Relaxed surfaces of Cu10Hg3Zn2Sn5S20 (C2)

Miller indices refer to the conventional cell with roughly a = 12.4 Å, b = 5.6 Å, c = 24.9 Å, beta = 90.5°. A slab's termination, or an adsorbate's site, needn't be the most stable one. Unless it was free, the lattice is the bulk crystal's, which may come from another functional.

A (116) slab (40 Cu, 12 Hg, 80 S, 20 Sn and 8 Zn atoms), relaxed in r2SCAN with the first 80 atoms held:
160
Lattice="6.7014 0 0 -0.0105 38.9742 0 0 0 24.8627" pbc="T T F"
S 2.219 -0.003 10.312
S 2.185 3.793 10.338
S 2.225 34.889 10.319
S 2.152 7.9 10.382
S 2.113 11.68 10.388
S 2.074 15.797 10.421
S 2.216 27.303 10.449
S 2.265 31.012 10.406
S 5.815 33.026 10.424
S 5.925 36.951 10.436
S 5.842 5.848 10.496
S 2.136 19.64 10.5
S 2.17 23.365 10.487
S 5.71 25.32 10.509
S 5.797 1.923 10.608
S 5.768 13.737 10.577
S 5.699 29.159 10.552
S 5.719 9.799 10.667
S 5.645 17.638 10.717
S 5.59 21.487 10.654
Sn 3.439 1.902 11.231
Zn 3.445 29.153 11.241
Cu 0.098 31.08 11.195
Sn 3.487 32.988 11.177
Cu 0.104 34.962 11.189
Hg 3.484 36.931 11.219
Cu 0.099 38.929 11.22
Cu 0.081 3.895 11.264
Hg 3.398 5.844 11.278
Cu 0.032 7.823 11.267
Sn 3.367 9.803 11.311
Cu 0.008 11.773 11.305
Hg 3.308 13.741 11.329
Zn 3.332 21.494 11.327
Cu 0.011 23.398 11.314
Sn 3.388 25.323 11.285
Cu 0.055 27.232 11.269
Cu 6.681 15.698 11.369
Sn 3.299 17.674 11.379
Cu 6.69 19.586 11.358
S 6.663 30.996 13.491
S 6.646 35.078 13.483
S 6.612 38.874 13.51
S 6.589 4.007 13.553
S 6.551 7.786 13.56
S 6.512 11.904 13.593
S 6.654 23.41 13.621
S 0.001 27.119 13.577
S 3.551 29.133 13.595
S 3.661 33.058 13.608
S 3.579 1.954 13.668
S 3.504 9.844 13.749
S 6.574 15.747 13.672
S 6.607 19.472 13.659
S 3.446 21.427 13.681
S 3.435 25.266 13.724
S 3.455 5.906 13.839
S 3.326 17.594 13.825
S 3.522 37.004 13.78
S 3.381 13.745 13.889
Sn 1.223 29.095 14.349
Cu 4.518 0.002 14.436
Hg 1.134 1.951 14.45
Cu 4.47 3.93 14.439
Cu 4.492 23.339 14.441
Zn 1.181 25.259 14.413
Cu 4.536 27.187 14.366
Cu 4.542 31.069 14.36
Hg 1.22 33.038 14.391
Cu 4.537 35.035 14.392
Sn 1.165 36.983 14.403
Sn 1.103 5.909 14.483
Cu 4.446 7.879 14.476
Hg 1.045 9.848 14.5
Cu 4.417 11.805 14.541
Cu 4.426 15.693 14.53
Zn 1.069 17.601 14.499
Cu 4.448 19.504 14.486
Sn 1.124 21.43 14.457
Sn 1.035 13.781 14.551
S 4.533 3.905 7.243
S 4.536 38.755 7.188
S 1.631 1.857 7.259
S 4.509 7.729 7.259
S 1.584 9.775 7.309
S 4.47 11.828 7.301
S 4.436 15.628 7.309
S 4.366 19.715 7.301
S 4.457 27.236 7.33
S 4.506 31.15 7.314
S 4.568 34.876 7.298
S 1.422 36.875 7.295
S 1.407 5.826 7.377
S 1.33 13.732 7.431
S 1.491 17.673 7.393
S 4.413 23.541 7.394
S 1.292 29.174 7.36
S 1.293 32.995 7.403
S 1.217 21.561 7.466
S 1.186 25.38 7.508
Hg 5.934 1.84 7.728
Hg 5.894 9.79 7.788
Hg 5.797 17.706 7.841
Cu 2.349 3.832 7.994
Sn 5.773 5.822 8.017
Cu 2.335 7.808 8.034
Cu 2.289 11.751 8.049
Cu 2.287 31.112 8.032
Zn 5.785 32.997 7.976
Cu 2.338 34.879 7.972
Sn 5.796 36.846 7.956
Cu 2.359 38.849 7.962
Sn 5.704 13.739 8.096
Cu 2.27 15.705 8.084
Cu 2.219 19.635 8.134
Cu 2.209 23.511 8.126
Zn 5.675 25.385 8.064
Cu 2.259 27.24 8.077
Sn 5.678 29.181 8.06
Sn 5.603 21.595 8.162
S 4.347 0.241 16.737
S 4.328 3.731 16.749
S 4.449 26.946 16.688
S 4.418 31.322 16.661
S 4.384 34.809 16.694
S 4.302 8.155 16.783
S 1.073 17.569 16.84
S 4.417 19.435 16.817
S 4.454 23.339 16.768
S 1.147 25.247 16.759
S 1.321 29.157 16.823
S 4.333 11.77 16.861
S 4.371 15.708 16.864
S 1.12 21.41 16.949
Cu 2.264 27.147 16.918
S 1.227 37.004 16.881
Cu 2.15 0.066 17.009
Cu 2.131 3.891 17.046
S 1.175 5.912 16.959
S 1.017 13.716 17.043
Cu 2.214 19.457 17.004
Zn 5.499 21.377 16.982
Cu 2.252 23.342 16.968
Hg 5.398 29.14 17.013
Cu 2.228 31.19 16.951
S 1.102 33.078 17.014
Cu 2.192 34.996 16.987
S 1.04 1.972 17.071
Hg 5.225 5.949 17.114
Cu 2.108 7.939 17.067
S 1.008 9.855 17.116
Cu 2.124 11.76 17.11
Zn 5.393 13.732 17.063
Cu 2.161 15.647 17.052
Hg 5.293 37.021 17.057
Sn 5.669 25.182 18.115
Sn 5.587 17.578 18.188
Sn 5.537 33.059 18.198
Sn 5.479 1.986 18.264
Sn 5.44 9.918 18.298

A (001) slab (20 Cu, 6 Hg, 40 S, 10 Sn and 4 Zn atoms), relaxed in r2SCAN:
80
Lattice="5.5084 0 0 0 12.2184 0 0 0 38.8965" pbc="T T F"
S 4.04 4.172 7.631
S 1.107 10.15 7.771
Hg 2.688 11.859 8.098
Cu 5.324 2.975 8.873
S 1.218 6.678 8.964
Cu 2.277 8.613 8.951
S 4.426 0.859 9.135
Sn 2.788 4.934 9.467
Sn 5.434 10.877 9.86
S 1.544 2.893 10.211
S 4.078 8.873 10.205
Cu 5.49 7.123 10.795
Cu 2.868 1.136 10.895
S 3.978 5.585 11.552
S 1.432 11.691 11.599
Hg 5.497 3.65 12.082
Hg 2.736 9.542 12.344
S 1.209 7.585 12.732
S 4.119 1.528 12.777
Cu 2.711 5.981 13.423
Cu 0.089 12.117 13.429
S 1.42 4.24 14.152
S 4.256 10.389 14.167
Sn 2.773 2.284 14.664
Sn 0.007 8.361 14.709
S 4.073 6.461 15.238
S 1.38 0.365 15.271
Cu 5.5 4.752 15.878
Cu 2.792 10.863 15.889
S 4.21 2.956 16.53
S 1.485 9.071 16.532
Zn 0.027 1.086 17.061
Zn 2.778 7.176 17.071
S 1.439 5.308 17.587
S 4.221 11.421 17.603
Cu 2.783 3.547 18.249
Cu 0.054 9.655 18.254
S 4.145 7.92 18.841
S 1.376 1.814 18.852
Sn 2.78 12.119 19.446
Sn 0.026 5.999 19.451
S 4.13 4.085 20.044
S 1.391 10.198 20.056
Cu 0.028 2.352 20.647
Cu 2.808 8.463 20.643
S 4.194 0.591 21.31
S 1.467 6.697 21.293
Zn 2.781 4.813 21.836
Zn 0.024 10.942 21.826
S 1.455 2.943 22.367
S 4.239 9.047 22.365
Cu 2.746 1.147 23.018
Cu 0.038 7.255 23.008
S 4.134 5.535 23.625
S 1.318 11.657 23.659
Sn 0.019 3.616 24.233
Sn 2.761 9.757 24.187
S 4.174 1.659 24.745
S 1.502 7.729 24.73
Cu 2.843 6.001 25.467
Cu 5.465 12.137 25.474
S 1.365 4.371 26.12
S 3.964 10.533 26.165
Hg 5.49 8.576 26.553
Hg 2.743 2.249 26.814
S 1.224 0.315 27.345
S 4.186 6.427 27.298
Cu 0.114 4.763 28.002
Cu 2.736 10.995 28.102
S 4.299 3.006 28.685
S 1.324 9.245 28.692
Sn 2.679 7.241 29.037
Sn 0.034 0.966 29.43
S 1.672 5.04 29.762
Cu 5.031 9.505 29.945
S 3.972 11.44 29.933
Cu 2.57 2.925 30.023
Hg 5.443 6.259 30.798
S 3.861 7.968 31.125
S 1.286 1.728 31.265

A (116) slab (40 Cu, 12 Hg, 80 S, 20 Sn and 8 Zn atoms), relaxed in r2SCAN with the first 60 atoms held:
160
Lattice="6.7014 0 0 -0.0105 38.9742 0 0 0 26.9593" pbc="T T F"
Sn 3.439 1.902 11.224
Zn 3.445 29.153 11.234
Cu 0.098 31.08 11.187
Sn 3.487 32.988 11.169
Cu 0.104 34.962 11.181
Hg 3.484 36.931 11.211
Cu 0.099 38.929 11.212
Cu 0.081 3.895 11.256
Hg 3.398 5.844 11.271
Cu 0.032 7.823 11.26
Sn 3.367 9.803 11.303
Cu 0.008 11.773 11.297
Hg 3.308 13.741 11.321
Zn 3.332 21.494 11.32
Cu 0.011 23.398 11.306
Sn 3.388 25.323 11.277
Cu 0.055 27.232 11.261
Cu 6.681 15.698 11.362
Sn 3.299 17.674 11.372
Cu 6.69 19.586 11.35
S 6.589 4.007 13.546
S 6.663 30.996 13.483
S 6.646 35.078 13.476
S 6.612 38.874 13.503
S 6.551 7.786 13.553
S 6.512 11.904 13.585
S 6.654 23.41 13.613
S 0.001 27.119 13.57
S 3.551 29.133 13.588
S 3.661 33.058 13.6
S 3.579 1.954 13.66
S 3.504 9.844 13.741
S 6.574 15.747 13.664
S 6.607 19.472 13.651
S 3.446 21.427 13.674
S 3.435 25.266 13.716
S 3.455 5.906 13.831
S 3.326 17.594 13.818
S 3.522 37.004 13.772
S 3.381 13.745 13.881
Sn 1.223 29.095 14.341
Cu 4.518 0.002 14.428
Hg 1.134 1.951 14.442
Cu 4.47 3.93 14.431
Sn 1.124 21.43 14.449
Cu 4.492 23.339 14.433
Zn 1.181 25.259 14.406
Cu 4.536 27.187 14.359
Cu 4.542 31.069 14.353
Hg 1.22 33.038 14.383
Cu 4.537 35.035 14.384
Sn 1.165 36.983 14.395
Sn 1.103 5.909 14.475
Cu 4.446 7.879 14.469
Hg 1.045 9.848 14.493
Cu 4.417 11.805 14.533
Sn 1.035 13.781 14.543
Cu 4.426 15.693 14.522
Zn 1.069 17.601 14.491
Cu 4.448 19.504 14.478
S 1.811 1.949 7.173
S 4.51 38.562 7.153
S 4.507 7.783 7.286
S 1.551 9.824 7.258
S 4.409 11.88 7.31
S 4.387 15.652 7.328
S 4.341 19.723 7.312
S 4.496 31.082 7.337
S 4.546 34.747 7.309
S 1.42 36.839 7.346
Hg 6.356 1.069 7.418
S 1.275 13.768 7.443
S 1.47 17.696 7.404
S 4.4 23.532 7.417
S 4.447 27.188 7.355
S 1.284 29.12 7.373
S 1.288 32.922 7.428
S 1.415 5.96 7.455
S 1.198 21.557 7.471
S 1.171 25.353 7.512
Hg 5.89 9.904 7.79
Hg 5.775 17.71 7.819
Sn 5.747 5.836 8.034
Zn 5.789 32.898 8.019
Cu 2.309 34.815 8
Sn 5.804 36.662 7.996
Cu 2.352 38.849 8.032
Cu 2.382 7.935 8.058
Cu 2.242 11.792 8.059
Sn 5.661 13.775 8.129
Cu 2.225 15.726 8.113
Cu 2.197 23.49 8.143
Zn 5.674 25.355 8.104
Cu 2.252 27.2 8.099
Sn 5.674 29.124 8.085
Cu 2.282 31.045 8.066
Cu 1.792 3.895 8.167
Cu 2.205 19.648 8.165
Sn 5.589 21.588 8.181
S 2.206 34.883 10.334
S 2.186 38.966 10.343
S 2.162 3.822 10.393
S 2.136 7.898 10.413
S 2.091 11.694 10.418
S 2.249 31.001 10.432
S 5.749 1.928 10.516
S 5.833 5.862 10.542
S 2.048 15.792 10.451
S 2.119 19.656 10.539
S 2.154 23.356 10.513
S 2.202 27.297 10.477
S 5.814 33.013 10.465
S 5.894 36.935 10.464
S 5.694 9.801 10.636
S 5.75 13.744 10.612
S 5.71 25.318 10.556
S 5.683 29.147 10.574
S 5.623 17.644 10.699
S 5.578 21.492 10.675
S 3.988 27.139 16.61
S 4.373 0.209 16.734
S 4.335 3.717 16.744
S 1.174 25.193 16.708
S 1.295 29.315 16.731
S 4.591 31.121 16.722
S 4.439 34.751 16.683
S 4.304 8.156 16.778
S 1.082 17.574 16.834
S 4.442 19.501 16.814
S 1.17 5.914 16.944
S 4.335 11.783 16.856
S 4.376 15.732 16.861
S 4.466 23.408 16.873
Cu 2.407 31.237 16.898
S 1.254 37.005 16.868
Cu 2.172 0.07 16.998
Cu 2.135 3.898 17.032
S 1.017 13.721 17.034
Cu 2.165 15.646 17.045
Cu 2.245 19.44 17.003
S 1.149 21.398 16.952
Zn 5.543 21.433 17.025
Cu 2.28 23.311 16.966
S 1.197 33.08 16.991
Cu 2.247 35.018 16.968
Hg 5.298 36.977 17.048
S 1.056 1.969 17.062
Hg 5.203 5.942 17.108
Cu 2.108 7.939 17.053
S 1.01 9.858 17.104
Cu 2.126 11.763 17.1
Zn 5.391 13.749 17.055
Sn 5.604 25.623 17.542
Cu 1.781 27.246 17.456
Hg 5.439 29.077 17.818
Sn 5.594 17.606 18.18
Sn 5.617 32.975 18.176
Sn 5.495 1.967 18.255
Sn 5.442 9.926 18.289
S 6.605 27.243 19.144

A (31-2) slab (40 Cu, 12 Hg, 80 S, 20 Sn and 8 Zn atoms), relaxed in r2SCAN with the first 80 atoms held:
160
Lattice="10.2758 0 0 1.2928 25.4301 0 0 0 24.8863" pbc="T T F"
Hg 6.535 4.754 10.326
Cu 10.206 6.068 10.343
Sn 3.572 7.356 10.31
Cu 5.882 0.862 10.398
Sn 9.529 2.184 10.381
Cu 2.917 3.458 10.357
Cu 7.262 8.598 10.352
Zn 0.635 9.823 10.372
Cu 4.309 11.066 10.418
Sn 7.994 12.305 10.44
Cu 10.16 23.738 10.444
Hg 3.512 25.018 10.434
Cu 1.385 13.547 10.475
Zn 5.079 14.787 10.508
Cu 8.751 16.008 10.511
Cu 5.799 18.54 10.525
Hg 9.484 19.851 10.533
Cu 2.859 21.14 10.478
Sn 6.498 22.419 10.472
Sn 2.159 17.25 10.557
S 2.088 5.525 10.933
S 8.034 0.369 11.038
S 9.42 8.122 11.033
S 5.001 2.861 11.118
S 4.995 20.611 11.133
S 8.911 4.386 11.238
S 5.809 7.04 11.225
S 2.81 9.498 11.217
S 6.435 10.582 11.186
S 3.551 13.115 11.162
S 1.966 23.129 11.209
S 1.502 1.898 11.278
S 10.258 11.9 11.278
S 7.261 14.453 11.335
S 10.858 15.542 11.324
S 7.89 17.995 11.293
S 5.887 24.625 11.322
S 4.438 16.883 11.372
S 1.587 19.463 11.406
S 8.755 22.163 11.36
Cu 8.764 4.28 13.528
Hg 2.106 5.576 13.496
Cu 5.777 6.889 13.513
Sn 9.419 8.178 13.48
Cu 2.833 9.419 13.522
Zn 6.482 10.645 13.542
Hg 8.066 0.41 13.604
Cu 1.453 1.684 13.568
Sn 5.099 3.006 13.551
Cu 10.156 11.888 13.588
Sn 3.565 13.127 13.61
Cu 7.232 14.369 13.645
Cu 8.705 21.962 13.648
Sn 2.069 23.241 13.642
Cu 5.73 24.56 13.614
Zn 10.925 15.609 13.678
Cu 4.321 16.83 13.681
Sn 8.006 18.072 13.727
Cu 1.37 19.361 13.695
Hg 5.055 20.672 13.703
S 7.934 6.347 14.103
S 3.605 1.19 14.208
S 4.991 8.944 14.203
S 0.572 3.683 14.288
S 9.397 13.937 14.333
S 10.842 21.433 14.303
S 7.348 2.72 14.448
S 4.482 5.207 14.408
S 1.38 7.861 14.395
S 8.657 10.32 14.387
S 2.006 11.404 14.356
S 5.829 12.721 14.448
S 7.813 23.95 14.379
S 0.165 0.017 14.492
S 2.832 15.275 14.505
S 6.429 16.364 14.494
S 10.284 17.705 14.542
S 3.461 18.817 14.463
S 4.326 22.985 14.53
S 7.434 20.285 14.576
Sn 8.036 6.586 6.541
Sn 3.73 1.39 6.58
Sn 2.132 11.498 6.733
Sn 10.971 21.615 6.669
Sn 6.581 16.421 6.822
Hg 0.85 4.088 7.696
S 6.644 4.783 7.704
Cu 4.481 5.217 7.742
Cu 0.121 0.022 7.824
Cu 7.344 2.691 7.772
S 3.636 7.304 7.808
Cu 1.451 7.792 7.805
Zn 5.139 9.078 7.808
Hg 8.118 24.388 7.79
S 3.59 25.081 7.803
S 9.485 2.063 7.898
Cu 8.765 10.236 7.875
Cu 5.807 12.764 7.936
Hg 3.792 19.222 7.896
S 9.518 19.903 7.904
Cu 7.354 20.331 7.905
Cu 4.301 22.995 7.865
S 3.169 3.448 8.044
S 10.13 6.273 8.02
S 7.305 8.583 8.024
S 0.663 9.851 8.034
S 8.006 12.343 7.954
Zn 9.573 14.064 7.959
Cu 2.891 15.211 7.997
Cu 10.178 17.802 7.951
S 6.444 22.363 7.991
S 5.802 1.129 8.089
S 4.318 11.133 8.091
S 2.061 17.267 8.088
S 10.406 23.668 8.136
S 1.456 13.543 8.152
S 5.064 14.837 8.168
S 8.752 16.125 8.199
S 6.093 18.53 8.221
S 2.78 21.409 8.172
Cu 1.347 7.738 16.73
Sn 4.952 8.95 16.699
Cu 8.713 10.217 16.749
Cu 7.299 2.533 16.798
Sn 0.622 3.796 16.769
Cu 4.338 5.128 16.75
Zn 1.991 11.382 16.803
Cu 5.716 12.731 16.813
Sn 9.393 13.902 16.822
Cu 1.316 25.407 16.841
Cu 2.855 15.156 16.881
Zn 6.457 16.361 16.938
Cu 10.181 17.664 16.924
Sn 3.561 18.866 16.942
Cu 7.246 20.207 16.925
Cu 4.285 22.809 16.881
Sn 7.876 24.038 16.86
Hg 7.798 6.25 16.989
Hg 3.477 1.1 17.071
Hg 10.784 21.367 17.182
S 3.472 7.152 17.349
S 0.519 9.717 17.336
S 9.418 2 17.452
S 2.887 3.515 17.547
S 6.3 4.396 17.497
S 10.282 6.013 17.493
S 7.201 8.651 17.524
S 4.21 11.098 17.495
S 7.83 12.185 17.482
S 4.96 14.719 17.455
S 6.396 22.241 17.539
S 5.959 0.821 17.581
S 1.376 13.504 17.569
S 8.673 16.054 17.628
S 2.005 17.144 17.631
S 5.84 18.504 17.639
S 10.147 23.781 17.627
S 3.282 24.668 17.585
S 9.243 19.539 17.655
S 2.975 21.084 17.691

A (11-4) slab (30 Cu, 9 Hg, 60 S, 15 Sn and 6 Zn atoms), relaxed in r2SCAN with the first 40 atoms held:
120
Lattice="6.7014 0 0 -2.5454 31.7174 0 0 0 24.372" pbc="T T F"
S -0.37 16.569 11.037
S 4.235 10.186 11.139
Cu 4.236 17.517 11.137
S 4.129 19.82 11.092
Cu 1.982 20.677 11.147
S 2.128 3.772 11.247
Cu 4.428 7.896 11.248
Cu 2.115 11.072 11.217
Cu -0.172 14.281 11.165
Cu -0.26 23.805 11.233
S -0.319 26.112 11.224
Cu 0.019 4.68 11.291
S -0.17 6.971 11.349
S 1.932 13.364 11.257
S 1.898 22.978 11.264
Cu 4.221 26.932 11.296
Cu 2.001 30.029 11.345
S 4.409 0.608 11.432
Cu 2.288 1.477 11.36
S 4.167 29.24 11.412
S 5.538 13.64 13.138
Sn 3.187 14.285 13.135
S 3.323 16.722 13.097
Hg 0.864 17.474 13.094
S 0.937 20.034 13.094
Sn -1.409 20.696 13.059
S -1.383 23.142 13.142
Zn 3.061 23.816 13.136
S 3.442 7.238 13.219
Sn 1.085 7.861 13.241
S 1.224 10.298 13.192
Hg 5.481 11.08 13.197
S 3.175 26.17 13.206
Sn 0.853 26.945 13.205
S 1.298 0.71 13.295
Sn 5.671 1.463 13.335
S 5.845 3.894 13.268
Hg 3.404 4.677 13.289
S 0.9 29.384 13.265
Zn -1.354 30.073 13.272
S 1.711 13.197 6.95
S -0.42 6.809 7.021
S 4.149 0.452 7.098
S -0.335 16.567 7.209
S 4.223 10.162 7.301
S 4.135 19.802 7.299
S 1.91 22.96 7.334
S 2.114 3.805 7.386
S -0.32 26.102 7.432
S 4.139 29.251 7.456
Cu 2.336 11.267 7.738
Cu 0.079 14.43 7.701
Cu 0.218 4.89 7.821
Cu 4.647 8.03 7.786
Cu 4.546 17.713 7.772
Cu 2.518 1.676 7.862
Cu 2.311 20.839 7.862
Cu 0.056 24.014 7.922
Cu 2.214 30.251 7.913
Cu -2.148 27.139 7.972
Hg 0.832 7.717 8.928
Hg 2.935 14.146 8.859
Hg 5.431 1.342 8.987
Sn 0.834 17.484 9.106
Zn -1.467 20.592 9.107
Sn 5.432 11.062 9.18
S 3.169 16.744 9.24
Zn 0.802 26.861 9.235
Sn 3.321 4.659 9.287
S 1.064 10.312 9.317
S 5.466 13.518 9.273
S 0.832 19.943 9.275
S -1.302 22.971 9.348
Sn 3.078 23.782 9.265
S 5.66 3.925 9.403
S 3.356 7.114 9.374
S 3.103 26.234 9.404
Sn -1.363 30.022 9.388
S 1.247 0.753 9.457
S 0.967 29.228 9.463
S 4.186 19.844 15.021
Cu 2.066 20.708 15.025
S 1.875 23.013 14.962
Cu 2.187 11.15 15.147
S 2.072 13.446 15.108
Cu -0.068 14.271 15.11
S -0.335 16.567 15.131
Cu 4.284 17.552 15.064
Cu -0.272 23.854 15.08
S 4.144 29.274 15.089
S -0.02 7.001 15.214
Cu 4.553 7.863 15.183
S 4.275 10.16 15.219
S -0.358 26.172 15.17
Cu 4.163 26.991 15.169
Cu 1.993 30.068 15.219
S 4.465 0.675 15.314
Cu 2.273 1.494 15.282
S 2.171 3.769 15.301
Cu 0.085 4.706 15.264
Zn 1.175 27.253 16.605
Zn 6.027 1.743 16.721
Hg -0.617 21.254 16.934
Hg 3.943 14.807 16.968
S 3.16 17.037 17.002
S 1.22 19.778 16.953
S -1.423 23.467 17.033
S 3.113 26.239 17.04
S 5.723 3.922 17.125
S 3.765 6.921 17.13
Hg 1.895 8.372 17.059
S 1.079 10.595 17.08
S -0.897 13.351 17.05
S 0.904 29.411 17.109
S 1.269 0.733 17.17
Sn 2.75 23.735 17.296
Sn 0.656 17.331 17.389
Sn -1.561 29.936 17.377
Sn 3.276 4.449 17.528
Sn 5.276 10.894 17.478

A (20-1) slab (20 Cu, 6 Hg, 40 S, 10 Sn and 4 Zn atoms), relaxed in r2SCAN with the first 29 atoms held:
80
Lattice="5.5084 0 0 2.7542 25.3136 0 0 0 26.0539" pbc="T T F"
Sn 5.514 13.369 10.969
S 1.431 11.403 11.212
S 1.429 7.813 11.437
Cu 5.499 9.609 11.355
Hg 5.495 5.71 11.684
S 4.045 25.198 11.83
Cu 5.481 1.769 11.888
S 1.394 3.577 11.869
Sn 2.736 23.156 12.105
S 4.085 17.342 12.4
Cu 2.75 19.221 12.352
S 4.055 21.119 12.382
Zn 2.759 15.413 12.673
S 4.115 13.508 12.973
Cu 2.771 11.635 13.081
S 4.203 9.828 13.25
Sn 2.748 7.873 13.486
S 4.156 2.131 13.734
Cu 2.721 3.926 13.712
S 4.027 5.819 13.783
Hg 2.749 0 13.939
S 6.781 19.495 14.096
S 6.91 23.183 14.145
Cu 5.475 21.387 14.167
Sn 5.503 17.441 14.393
S 6.957 15.486 14.629
Cu 5.525 13.678 14.798
S 1.361 11.805 14.906
Zn 5.513 9.9 15.206
Sn 5.392 9.132 7.22
S 1.574 11.091 7.217
S 1.479 7.297 7.722
S 1.325 3.586 7.861
Cu 5.563 12.374 7.946
S 3.906 20.913 8.041
S 4.271 24.428 8.032
Sn 2.571 18.748 8.217
Hg 0.558 1.265 8.304
Cu 5.845 5.536 8.343
S 4.32 17.048 8.639
Cu 3.003 22.779 8.771
S 3.97 13.249 9.055
Zn 2.695 11.149 9.218
Cu 3.14 15.361 9.361
Cu 2.752 7.645 9.535
S 4.181 9.392 9.517
S 4.012 5.683 9.572
Sn 2.759 3.585 9.814
Cu 5.415 24.985 9.9
Hg 5.368 20.839 10.024
S 4.038 1.518 10.066
S 6.807 23.136 10.145
S 6.964 18.973 10.512
Cu 5.488 17.25 10.564
S 6.905 15.388 10.739
S 1.269 7.917 15.434
S 1.284 4.188 15.546
Cu 5.383 6.038 15.717
Sn 5.513 2.128 15.794
S 1.249 0.022 16.035
S 4.201 21.694 16.007
Cu 2.718 23.411 16.036
S 4.1 17.551 16.382
Hg 2.585 19.8 16.405
S 4.116 13.959 16.578
Cu 2.678 15.733 16.641
Cu 3.063 8.127 16.735
Sn 2.764 11.913 16.958
S 4.213 9.99 17.136
Cu 3.094 0.116 17.258
Hg 3.314 4.391 17.345
S 4.278 6.536 17.625
S 4.085 2.065 17.75
Cu 5.803 17.908 17.766
S 6.981 23.66 17.896
Zn 5.929 14.117 18.031
Sn 5.307 21.89 18.296
S 6.87 16.09 18.391
S 6.705 19.776 18.46
S 1.344 12.221 18.805
